Relaxed structures from a DFT study of an N vacancy near the interface of SiO2 on GaN(1-100)

They can include metastable forms and reference structures, such as a clean host or a free molecule. Learned potentials proposed many of the starting structures, and made any amorphous part.

A periodic cell (Ga80H4N79O70Si35, charge -1), relaxed in r2SCAN:
268
Lattice="12.7344 0 0 0 10.3688 0 -0.7418 0.9081 25.2844" pbc="T T T"
N 10.892 4.66 0.437
Ga 10.894 2.686 0.6
N 4.491 4.955 0.629
Ga 7.775 7.922 0.638
Ga 1.405 8.071 0.606
N 10.901 9.842 0.633
N 1.514 10.055 0.586
Ga 1.379 2.814 0.698
N 1.373 4.764 0.686
Ga 10.923 7.887 0.654
N 7.633 4.401 0.783
Ga 4.607 8.107 0.821
N 7.826 9.846 0.828
N 4.721 10.069 0.909
Ga 7.638 2.422 1.129
Ga 4.606 3.026 1.16
Ga 12.552 0.235 1.487
Ga 12.461 5.409 1.484
N 12.505 2.176 1.586
Ga 9.289 5.258 1.553
Ga 2.933 5.528 1.609
N 9.348 7.223 1.629
N 12.558 7.366 1.576
Ga 9.406 0.159 1.718
Ga 3.028 0.297 1.711
N 2.893 2.222 1.713
Ga 6.132 5.409 1.66
N 6.195 7.357 1.676
N 2.935 7.47 1.662
Ga 6.378 0.317 1.84
N 9.474 2.094 1.765
Ga 5.957 2.89 3.3
Ga 12.483 2.809 3.419
N 9.34 4.742 3.442
N 2.948 4.82 3.447
N 12.492 4.775 3.361
Ga 12.527 8.001 3.415
N 12.532 9.963 3.371
Ga 9.341 2.788 3.531
Ga 2.926 2.851 3.52
N 6.152 4.857 3.524
Ga 9.342 7.939 3.453
Ga 2.94 8.037 3.501
Ga 6.174 7.986 3.506
N 9.354 9.897 3.53
N 2.962 9.982 3.514
N 6.165 9.928 3.6
Ga 1.336 5.428 4.345
Ga 10.931 5.405 4.344
Ga 4.557 0.242 4.435
Ga 10.958 0.211 4.373
Ga 1.349 0.251 4.37
Ga 7.76 0.253 4.431
N 1.32 2.203 4.404
N 4.506 2.183 4.448
N 7.676 2.208 4.369
N 10.944 2.164 4.433
Ga 4.539 5.449 4.399
Ga 7.76 5.41 4.395
N 1.35 7.38 4.411
N 4.537 7.396 4.419
N 7.77 7.358 4.429
N 10.958 7.355 4.387
Ga 1.346 2.835 6.226
Ga 4.553 2.837 6.242
Ga 7.722 2.829 6.199
Ga 10.926 2.826 6.238
N 1.351 4.792 6.204
N 4.546 4.794 6.242
N 7.754 4.782 6.243
N 10.93 4.783 6.209
Ga 1.365 8.018 6.243
Ga 7.756 8.018 6.244
Ga 10.949 8.004 6.223
N 1.361 9.972 6.218
N 10.948 9.956 6.226
Ga 4.544 8.021 6.253
N 4.545 9.967 6.268
N 7.756 9.97 6.268
N 2.943 2.198 7.143
Ga 2.944 5.432 7.133
Ga 6.157 5.428 7.139
Ga 9.345 5.418 7.147
Ga 12.507 5.427 7.147
Ga 2.947 10.614 7.147
Ga 6.147 10.611 7.147
Ga 9.355 10.61 7.142
N 6.15 2.196 7.158
N 9.323 2.196 7.159
N 12.504 2.19 7.171
N -0.205 7.378 7.206
N 2.947 7.385 7.2
N 6.144 7.38 7.164
N 9.36 7.372 7.157
Ga 12.521 10.604 7.154
Ga -0.234 2.837 8.983
Ga 2.954 2.839 8.955
Ga 6.159 2.844 8.973
Ga 9.327 2.835 8.996
N -0.228 4.795 8.999
N 2.945 4.797 8.975
N 6.162 4.797 8.991
N 9.348 4.785 8.999
Ga 2.95 8.028 9.048
Ga 6.137 8.019 8.994
Ga 9.366 8.02 8.977
N -0.211 9.966 8.995
N 2.949 9.973 8.987
N 6.14 9.968 8.98
N 9.348 9.975 8.986
Ga -0.187 8.018 9.051
N 1.364 2.18 9.863
N 4.559 2.188 9.858
N 7.732 2.213 9.944
N 10.918 2.203 9.939
Ga 4.551 5.444 9.867
Ga 7.761 5.41 9.924
Ga 10.921 5.415 9.948
Ga 1.364 5.458 9.907
N 7.759 7.362 9.858
Ga 1.374 10.584 9.93
Ga 4.545 10.597 9.896
Ga 7.732 10.627 9.863
Ga 10.938 10.612 9.903
N 4.543 7.394 9.979
N 10.946 7.369 9.954
N 1.395 7.402 10.083
Ga 1.374 2.874 11.634
Ga 4.546 2.851 11.648
Ga 7.768 8.038 11.637
N 1.355 4.838 11.723
N 4.555 4.809 11.676
N 4.524 9.963 11.723
N 7.717 9.983 11.669
N 10.942 9.959 11.726
Ga 7.71 2.838 11.796
Ga 10.932 2.852 11.772
N 7.782 4.781 11.792
N 10.901 4.8 11.808
Ga 4.568 8.028 11.838
Ga 10.952 8.009 11.77
N 1.38 9.938 11.761
Ga 1.405 8.017 12.01
N 2.949 2.233 12.52
N -0.168 2.154 12.613
N 9.329 2.153 12.641
Ga 6.142 5.382 12.643
N 6.245 7.339 12.609
Ga 9.318 10.588 12.589
N 6.084 2.145 12.703
Ga 2.979 5.418 12.653
N 9.315 7.426 12.651
Ga 6.128 10.55 12.654
Ga -0.209 10.552 12.69
Ga 2.957 10.619 12.715
Ga -0.22 5.374 12.751
Ga 9.334 5.444 12.806
N -0.248 7.329 12.916
N 3.096 7.373 13.114
H 9.35 2.429 13.625
Si 0.039 2.768 14.242
Si 2.902 2.868 14.161
O 5.995 4.413 14.178
O 2.895 4.456 14.16
O 6.089 9.545 14.185
O 9.161 9.782 14.19
H 2.882 10.291 14.193
Si 5.766 2.839 14.306
O -0.189 4.35 14.26
Si 6.367 7.972 14.253
Si 9.213 8.186 14.255
O -0.236 9.627 14.274
Si 12.145 8.085 14.52
O 9.442 5.044 14.59
O 1.512 2.309 14.783
O 4.285 2.358 14.819
Si 3.628 7.483 14.892
O 7.824 7.608 14.894
O 10.599 7.758 14.947
O 5.208 7.083 14.952
O 11.656 1.934 15.059
O 6.715 2.144 15.38
O 3.684 8.923 15.684
O 0.16 7.409 15.776
O 2.849 6.456 15.864
Si 9.345 4.723 16.162
O 7.892 4.135 16.528
Si 11.373 2.321 16.598
O 10.377 3.557 16.596
Si 7.262 2.69 16.795
O 8.238 1.475 17.151
O 9.603 5.891 17.249
O 0.038 2.764 17.261
Si 3.903 9.181 17.288
O 10.785 1.062 17.417
Si 0.092 7.612 17.396
Si 2.784 6.436 17.497
O 0.396 9.189 17.605
O 2.803 10.316 17.655
O 6.218 2.923 17.986
O 1.243 6.614 17.955
O 3.629 7.733 17.976
O 5.305 9.636 17.991
Si 9.365 1.087 18.199
O 3.416 5.12 18.185
O 11.476 7.296 18.206
Si 1.446 10.026 18.494
Si 10.11 6.54 18.636
Si 0.42 2.552 18.817
O 9.072 10.021 18.797
O 0.826 1.016 19.058
O 8.933 7.516 19.148
O 1.606 3.538 19.16
O 9.39 2.238 19.337
O 4.099 2.786 19.344
Si 3.093 4.041 19.364
Si 5.693 2.568 19.464
Si 5.656 9.862 19.591
O 11.915 2.962 19.743
O 1.84 9.067 19.705
O 6.043 1.043 19.817
O 10.405 5.591 19.939
Si 8.59 8.915 19.854
O 6.976 9.021 20.053
Si 10.579 2.398 20.433
O 4.347 9.552 20.51
O 6.342 3.48 20.634
O 3.183 4.658 20.844
O 3.289 7.22 20.812
Si 2.945 8.78 20.828
O 10.91 0.919 20.953
O 8.138 5.325 21.195
O 5.482 5.882 21.249
O 9.488 9.092 21.209
Si 9.74 5.075 21.342
O 10.065 3.491 21.493
Si 6.65 4.786 21.537
Si 3.878 5.927 21.531
O -0.582 9.025 21.749
Si 10.781 9.909 21.791
O 2.151 9.14 22.176
O 10.341 5.758 22.71
Si 0.66 9.316 22.796
O 6.589 4.521 23.135
O 3.431 5.914 23.091
O 0.471 10.911 23.098
O 10.648 10.4 23.316
O 8.298 11.011 23.74
O 2.75 1.18 23.922
O 5.491 11.216 23.913
O 8.22 6.343 24.007
Si 9.829 6.389 24.133
O 5.639 6.668 24.182
O 0.564 8.448 24.15
Si 9.816 1.001 24.275
Si 1.161 1.371 24.277
Si 6.833 5.605 24.32
O 10.183 2.558 24.36
O 0.73 2.906 24.358
Si 4.032 6.681 24.382
O 10.32 7.885 24.353
H 7.076 8.566 24.422
Si 6.984 1.16 24.53
O 3.612 8.22 24.485
Si 4.155 1.457 24.653
O 7.219 2.719 24.731
O 4.357 3.023 24.933
H 0.665 6.006 25.003

A periodic cell (Ga80H4N79O70Si35, charge -1), relaxed in r2SCAN:
268
Lattice="12.7344 0 0 0 10.3688 0 -0.7418 0.9081 25.2844" pbc="T T T"
N 10.912 4.755 0.416
Ga 10.932 2.784 0.616
Ga 1.379 8.026 0.616
Ga 10.909 7.987 0.635
N 10.8 9.942 0.631
N 1.408 10.012 0.596
Ga 1.401 2.795 0.669
N 1.405 4.749 0.661
N 4.626 4.696 0.693
N 7.767 4.687 0.726
Ga 7.694 8.092 0.693
N 4.503 9.908 0.745
Ga 4.511 7.987 0.753
Ga 4.646 2.632 0.936
N 7.6 10.06 0.968
Ga 7.708 2.84 1.362
Ga 12.485 0.265 1.493
Ga 12.498 5.444 1.47
N 12.521 2.21 1.586
Ga 3.001 5.418 1.594
Ga 9.358 5.427 1.558
N 9.326 7.374 1.619
N 12.52 7.396 1.583
Ga 9.299 0.249 1.74
Ga 2.934 0.251 1.685
N 2.893 2.194 1.712
N 9.499 2.17 1.748
Ga 6.192 5.436 1.663
N 2.9 7.37 1.672
N 6.137 7.377 1.659
Ga 5.933 0.413 1.812
Ga 12.548 2.835 3.419
Ga 6.354 2.87 3.394
N 9.374 4.799 3.43
N 12.523 4.801 3.351
Ga 12.532 8.023 3.42
N 12.527 9.986 3.374
Ga 3.008 2.844 3.502
N 2.984 4.802 3.451
N 6.163 4.853 3.514
Ga 2.949 8.019 3.488
Ga 6.155 8.028 3.487
Ga 9.354 7.999 3.464
N 9.359 9.946 3.536
N 2.968 9.974 3.502
Ga 9.417 2.831 3.551
N 6.146 9.976 3.579
Ga 1.37 5.436 4.334
Ga 10.965 5.435 4.349
Ga 7.766 0.239 4.444
Ga 10.969 0.243 4.38
Ga 1.361 0.259 4.364
Ga 4.56 0.284 4.428
N 1.388 2.211 4.397
N 4.656 2.238 4.371
N 11.012 2.196 4.438
Ga 7.781 5.442 4.389
Ga 4.566 5.451 4.395
N 1.357 7.387 4.41
N 4.545 7.402 4.416
N 7.763 7.391 4.412
N 10.963 7.385 4.392
N 7.853 2.174 4.518
Ga 1.387 2.848 6.217
Ga 10.965 2.842 6.25
Ga 4.61 2.854 6.203
N 1.377 4.804 6.197
N 4.575 4.808 6.241
N 7.78 4.801 6.241
N 10.955 4.799 6.209
Ga 1.381 8.029 6.24
Ga 4.557 8.039 6.244
Ga 7.764 8.022 6.246
Ga 10.964 8.023 6.229
N 1.376 9.983 6.214
N 10.961 9.976 6.229
Ga 7.791 2.843 6.288
N 4.558 9.991 6.259
N 7.766 9.966 6.28
Ga 2.964 0.258 7.143
N 2.995 2.212 7.117
Ga -0.201 5.439 7.145
Ga 2.969 5.442 7.127
Ga 6.178 5.44 7.142
N -0.188 2.203 7.169
N 6.18 2.208 7.17
N 9.387 2.205 7.21
Ga 9.372 5.434 7.152
N -0.189 7.391 7.205
N 2.965 7.397 7.195
N 6.153 7.391 7.164
N 9.374 7.385 7.156
Ga -0.194 10.617 7.154
Ga 6.161 10.622 7.15
Ga 9.37 10.62 7.151
Ga 2.984 2.847 8.94
Ga -0.207 2.846 8.983
Ga 9.361 2.845 9.03
Ga 6.177 2.852 8.985
N -0.209 4.803 8.995
N 2.966 4.805 8.969
N 6.183 4.806 8.993
N 9.367 4.796 9.004
Ga -0.171 8.027 9.05
Ga 2.966 8.036 9.042
Ga 6.152 8.028 8.994
Ga 9.379 8.028 8.979
N -0.195 9.975 8.994
N 2.966 9.983 8.983
N 6.155 9.977 8.982
N 9.363 9.982 8.993
N 1.393 2.187 9.853
N 4.577 2.195 9.863
Ga 7.78 5.417 9.931
Ga 10.942 5.423 9.95
Ga 1.383 5.463 9.901
Ga 4.569 5.451 9.866
N 7.773 7.37 9.859
Ga 1.392 10.592 9.927
Ga 4.56 10.604 9.897
Ga 7.747 10.634 9.869
Ga 10.956 10.618 9.907
N 7.752 2.221 9.957
N 10.952 2.208 9.954
N 4.558 7.401 9.975
N 10.962 7.377 9.95
N 1.412 7.408 10.075
Ga 1.39 2.876 11.627
Ga 7.78 8.042 11.64
Ga 4.559 2.855 11.654
N 1.368 4.839 11.715
N 4.571 4.812 11.675
N 4.539 9.968 11.723
N 7.729 9.988 11.674
N 10.955 9.96 11.729
Ga 7.723 2.843 11.81
Ga 10.952 2.856 11.782
N 7.796 4.786 11.8
N 10.916 4.803 11.807
Ga 4.582 8.034 11.833
Ga 10.962 8.011 11.767
N 1.394 9.941 11.757
Ga 1.417 8.019 12.001
N 2.959 2.232 12.518
N -0.149 2.152 12.613
N 9.345 2.156 12.648
Ga 2.991 5.42 12.643
Ga 6.155 5.386 12.648
N 6.255 7.343 12.61
Ga 9.332 10.592 12.592
N 6.096 2.15 12.717
N 9.326 7.426 12.652
Ga -0.193 10.55 12.692
Ga 2.97 10.62 12.713
Ga 6.14 10.555 12.66
Ga -0.204 5.372 12.75
Ga 9.352 5.442 12.813
N -0.237 7.327 12.902
N 3.106 7.376 13.099
H 9.371 2.432 13.632
O 2.892 4.455 14.146
Si 0.045 2.762 14.245
Si 2.902 2.869 14.158
O 5.999 4.419 14.185
O 6.095 9.549 14.19
O 9.168 9.784 14.192
H 2.899 10.29 14.191
Si 5.763 2.845 14.319
O -0.184 4.344 14.259
Si 6.375 7.976 14.254
Si 9.222 8.188 14.255
O -0.215 9.616 14.272
Si 12.155 8.075 14.505
O 9.483 5.014 14.59
O 1.518 2.308 14.788
O 4.28 2.364 14.822
O 5.211 7.092 14.949
Si 3.629 7.481 14.873
O 7.832 7.609 14.892
O 10.609 7.76 14.943
O 11.663 1.913 15.05
O 6.68 2.15 15.418
O 0.168 7.361 15.74
O 3.658 8.908 15.689
O 2.845 6.434 15.816
Si 9.384 4.687 16.163
O 7.923 4.113 16.516
Si 11.373 2.247 16.602
O 10.419 3.524 16.612
Si 7.263 2.691 16.818
O 8.222 1.459 17.15
O 9.62 5.86 17.246
O 0.044 2.607 17.296
Si 3.882 9.127 17.297
O 10.744 0.982 17.384
Si 2.782 6.371 17.445
Si 0.098 7.552 17.36
O 0.412 9.125 17.572
O 2.789 10.256 17.703
O 1.239 6.535 17.908
O 3.635 7.655 17.955
O 5.275 9.598 17.995
O 6.271 2.952 18.052
O 3.405 5.031 18.092
Si 9.344 1.065 18.198
O 11.48 7.281 18.175
Si 1.438 9.907 18.528
Si 10.116 6.537 18.621
Si 0.449 2.41 18.847
O 8.983 10.032 18.831
O 0.794 0.865 19.149
O 1.704 3.331 19.101
O 8.927 7.512 19.113
O 9.435 2.258 19.293
Si 3.105 4.024 19.338
Si 5.792 2.558 19.538
O 4.217 2.88 19.513
Si 5.597 9.841 19.595
O 1.848 8.858 19.668
O 6.061 1 19.806
O 11.98 2.895 19.791
Si 8.503 8.88 19.84
O 10.452 5.616 19.932
O 6.885 8.938 20.037
Si 10.592 2.388 20.428
O 4.253 9.624 20.5
O 6.546 3.35 20.736
O 3.004 4.801 20.735
O 10.834 0.889 20.948
Si 2.904 8.769 20.881
O 8.183 5.363 21.144
O 3.459 7.295 21.105
O 9.342 9.073 21.222
Si 9.781 5.101 21.33
O 5.465 5.654 21.27
O 10.091 3.509 21.47
Si 6.758 4.718 21.573
Si 3.878 5.838 21.585
O 11.943 8.971 21.825
Si 10.607 9.912 21.819
O 1.958 9.178 22.113
O 10.372 5.788 22.705
Si 0.494 9.279 22.808
O 3.464 5.619 23.14
O 6.854 4.556 23.188
O 0.17 10.851 23.151
O 10.291 10.472 23.289
O 2.527 11.207 23.761
O 8.091 1.108 23.915
O 8.272 6.593 23.916
O 5.375 11.219 23.893
Si 9.878 6.496 24.1
O 5.625 6.658 24.077
O 0.525 8.404 24.158
Si 9.68 1.169 24.306
Si 1.018 1.271 24.255
Si 6.946 5.769 24.276
O 10.407 7.975 24.346
O 10.181 2.69 24.358
O 0.712 2.832 24.353
Si 4.049 6.436 24.405
Si 3.9 1.289 24.47
O 3.789 2.884 24.537
O 3.452 7.91 24.529
H 7.03 8.796 24.462
Si 6.711 1.393 24.694
H 0.705 6.011 24.986
O 6.514 2.928 25.081

A periodic cell (Ga80H4N79O70Si35, net moment 1 μB), relaxed in r2SCAN:
268
Lattice="12.7344 0 0 0 10.3688 0 -0.7418 0.9081 25.2844" pbc="T T T"
N 10.889 4.686 0.434
Ga 10.887 2.718 0.608
N 4.508 4.951 0.623
Ga 10.926 7.915 0.65
Ga 1.392 8.073 0.605
N 10.876 9.873 0.639
N 1.491 10.06 0.598
Ga 1.368 2.82 0.693
N 1.376 4.77 0.678
Ga 7.763 7.966 0.66
N 7.653 4.486 0.757
Ga 4.582 8.101 0.822
N 7.771 9.919 0.876
N 4.688 10.075 0.895
Ga 4.542 3.028 0.982
Ga 7.64 2.562 1.136
Ga 12.535 0.242 1.498
Ga 12.463 5.425 1.483
N 12.498 2.187 1.587
Ga 9.309 5.307 1.551
Ga 6.144 5.436 1.646
Ga 2.93 5.533 1.607
N 9.341 7.265 1.625
N 12.551 7.379 1.581
Ga 9.39 0.185 1.734
Ga 3.002 0.298 1.713
N 2.923 2.238 1.701
N 6.181 7.377 1.68
N 2.927 7.469 1.665
N 9.431 2.122 1.764
Ga 6.289 0.262 1.868
Ga 6.098 2.823 3.372
Ga 12.501 2.819 3.425
N 2.957 4.82 3.434
N 9.349 4.753 3.43
N 12.5 4.782 3.356
Ga 12.53 8.005 3.422
N 12.533 9.968 3.374
Ga 9.373 2.803 3.544
Ga 2.945 2.862 3.514
N 6.154 4.798 3.479
Ga 9.348 7.946 3.463
Ga 2.942 8.033 3.507
Ga 6.172 7.98 3.523
N 9.359 9.904 3.533
N 2.966 9.984 3.51
N 6.167 9.929 3.625
Ga 1.343 5.43 4.348
Ga 1.352 0.249 4.378
Ga 4.549 0.238 4.449
Ga 10.968 0.211 4.387
N 1.346 2.204 4.391
N 4.553 2.189 4.397
N 7.727 2.191 4.398
N 10.964 2.166 4.43
Ga 4.549 5.431 4.39
Ga 7.763 5.398 4.387
Ga 10.941 5.411 4.351
N 7.767 7.346 4.424
N 1.355 7.38 4.411
N 4.543 7.38 4.415
N 10.96 7.36 4.388
Ga 7.78 0.233 4.457
Ga 1.359 2.833 6.225
Ga 4.573 2.833 6.23
Ga 7.745 2.825 6.232
Ga 10.94 2.823 6.246
N 1.36 4.788 6.196
N 4.559 4.786 6.226
N 7.759 4.776 6.23
N 10.937 4.779 6.204
Ga 10.956 8 6.233
N 1.368 9.969 6.216
N 10.955 9.953 6.228
Ga 1.37 8.014 6.25
Ga 4.549 8.011 6.259
Ga 7.761 8.002 6.255
N 4.549 9.962 6.266
N 7.764 9.956 6.276
N 2.965 2.192 7.122
Ga 2.954 5.425 7.131
Ga 6.163 5.42 7.143
N 6.159 2.186 7.15
N 9.341 2.188 7.165
N 12.519 2.185 7.164
Ga 9.353 5.412 7.151
Ga 12.516 5.422 7.151
N -0.198 7.373 7.205
N 2.955 7.378 7.196
N 6.149 7.371 7.163
N 9.366 7.364 7.156
Ga -0.205 10.599 7.162
Ga 2.952 10.606 7.155
Ga 6.153 10.6 7.157
Ga 9.365 10.6 7.157
Ga -0.224 2.831 8.986
Ga 2.966 2.831 8.951
Ga 6.165 2.834 8.978
Ga 9.338 2.827 9.008
N -0.221 4.787 8.993
N 2.955 4.788 8.965
N 6.169 4.787 8.984
N 9.353 4.777 8.994
Ga 6.143 8.01 9.002
Ga 9.372 8.01 8.985
N -0.204 9.959 8.994
N 2.956 9.965 8.985
N 6.146 9.959 8.98
N 9.355 9.966 8.989
Ga -0.18 8.011 9.058
Ga 2.956 8.02 9.053
N 1.376 2.172 9.854
N 4.566 2.179 9.854
N 7.739 2.204 9.942
N 10.929 2.195 9.937
Ga 1.372 5.449 9.906
Ga 4.558 5.435 9.869
Ga 7.768 5.4 9.929
N 7.765 7.353 9.857
Ga 1.381 10.576 9.934
Ga 4.551 10.588 9.903
Ga 7.738 10.618 9.87
Ga 10.946 10.604 9.91
Ga 10.928 5.407 9.95
N 4.549 7.385 9.977
N 10.953 7.361 9.951
N 1.402 7.394 10.079
Ga 1.381 2.865 11.632
Ga 7.773 8.028 11.642
Ga 4.551 2.841 11.652
N 1.362 4.828 11.717
N 4.561 4.799 11.673
N 10.948 9.949 11.726
N 4.53 9.953 11.723
N 7.723 9.973 11.67
Ga 7.714 2.829 11.802
Ga 10.94 2.844 11.776
N 7.787 4.771 11.79
N 10.906 4.791 11.804
Ga 4.573 8.019 11.844
Ga 10.958 8 11.774
N 1.386 9.929 11.759
Ga 1.412 8.009 12.017
N 2.954 2.223 12.517
N -0.161 2.144 12.61
N 9.335 2.143 12.64
Ga 6.147 5.373 12.646
N 6.25 7.329 12.609
N 9.321 7.417 12.649
Ga 9.324 10.579 12.593
N 6.089 2.135 12.704
Ga 2.985 5.409 12.654
Ga -0.202 10.543 12.693
Ga 6.134 10.54 12.66
Ga 2.962 10.611 12.718
Ga -0.213 5.366 12.75
Ga 9.34 5.435 12.808
N -0.242 7.319 12.913
N 3.1 7.364 13.112
H 9.357 2.42 13.624
Si 0.042 2.759 14.242
Si 2.903 2.859 14.161
O 2.895 4.447 14.158
O 5.996 4.404 14.177
O 6.093 9.534 14.186
O 9.163 9.771 14.191
H 2.886 10.278 14.195
Si 5.766 2.83 14.311
O -0.184 4.341 14.255
Si 6.372 7.961 14.256
Si 9.218 8.175 14.257
O -0.229 9.616 14.272
Si 12.151 8.075 14.519
O 9.452 5.035 14.587
O 1.514 2.297 14.78
O 4.284 2.347 14.817
O 5.211 7.073 14.95
Si 3.632 7.477 14.895
O 7.829 7.595 14.892
O 10.605 7.747 14.945
O 11.655 1.928 15.057
O 6.706 2.136 15.392
O 3.688 8.918 15.684
O 0.167 7.395 15.77
O 2.851 6.449 15.864
Si 9.349 4.718 16.161
O 7.895 4.129 16.518
Si 11.374 2.315 16.598
O 10.383 3.556 16.6
Si 7.267 2.686 16.799
O 8.245 1.47 17.143
O 9.598 5.888 17.247
O 0.042 2.755 17.259
Si 3.899 9.18 17.288
O 10.788 1.058 17.422
Si 0.093 7.606 17.39
Si 2.784 6.433 17.497
O 0.392 9.186 17.59
O 2.796 10.313 17.652
O 6.244 2.925 18.009
O 1.243 6.612 17.956
O 3.628 7.732 17.978
O 5.295 9.645 17.997
Si 9.366 1.085 18.198
O 3.418 5.119 18.187
O 11.474 7.298 18.197
Si 1.436 10.021 18.484
Si 10.11 6.544 18.628
Si 0.422 2.544 18.814
O 9.064 10.024 18.804
O 0.818 1.007 19.062
O 1.612 3.524 19.159
O 8.933 7.516 19.151
O 9.389 2.241 19.334
O 4.112 2.79 19.351
Si 3.096 4.036 19.359
Si 5.704 2.567 19.478
Si 5.643 9.863 19.595
O 11.919 2.96 19.743
O 1.826 9.055 19.694
O 6.04 1.04 19.839
Si 8.573 8.913 19.85
O 10.417 5.599 19.934
O 6.958 9.011 20.051
Si 10.578 2.403 20.426
O 4.33 9.557 20.516
O 6.346 3.476 20.661
O 3.181 4.657 20.841
O 3.277 7.228 20.841
Si 2.926 8.787 20.824
O 10.901 0.924 20.959
O 8.147 5.341 21.18
O 9.453 9.1 21.219
Si 9.748 5.082 21.329
O 5.483 5.886 21.25
O 10.068 3.498 21.491
Si 6.662 4.801 21.527
Si 3.877 5.924 21.521
O -0.628 9.017 21.771
Si 10.744 9.918 21.792
O 2.115 9.157 22.166
O 10.337 5.764 22.711
Si 0.627 9.312 22.793
O 6.636 4.58 23.142
O 3.447 5.893 23.094
O 0.402 10.904 23.114
O 10.579 10.423 23.316
O 8.246 11.085 23.787
O 2.701 1.085 23.903
O 5.458 11.17 23.913
O 8.233 6.455 24.004
Si 9.846 6.425 24.119
O 5.642 6.736 24.172
O 0.562 8.448 24.155
Si 9.783 1.037 24.282
Si 1.127 1.351 24.274
Si 6.857 5.695 24.29
O 10.134 2.598 24.371
O 0.753 2.901 24.365
Si 4.035 6.693 24.36
O 10.367 7.908 24.359
H 7.063 8.677 24.434
O 3.575 8.215 24.491
Si 6.916 1.19 24.558
Si 4.103 1.411 24.604
O 7.032 2.757 24.78
O 4.263 2.994 24.802
H 0.665 6.014 24.996
